Relaxed crystal structures

BaGaSn (P63/mmc), relaxed in r2SCAN:
{"group": "P6_3/mmc", "cell": {"a": 4.618, "c": 20.742}, "sites": [["Ba", "2a", 0, 0, 0], ["Ba", "2b", 0, 0, 0.25], ["Ga", "4f", "1/3", "2/3", 0.1472], ["Sn", "4f", "2/3", "1/3", 0.1161]]}

BaGaSn (P-6m2), relaxed in r2SCAN:
{"group": "P-6m2", "cell": {"a": 4.602, "c": 10.417}, "sites": [["Ba", "1a", 0, 0, 0], ["Ba", "1b", 0, 0, 0.5], ["Ga", "2h", "1/3", "2/3", 0.2939], ["Sn", "2i", "2/3", "1/3", 0.231]]}

BaGaSn (I41md), relaxed in r2SCAN:
{"group": "I4_1md", "cell": {"a": 4.854, "c": 16.148}, "sites": [["Ba", "4a", 0, 0, 0], ["Ga", "4a", 0, 0, 0.4149], ["Sn", "4a", 0, 0, 0.5816]]}
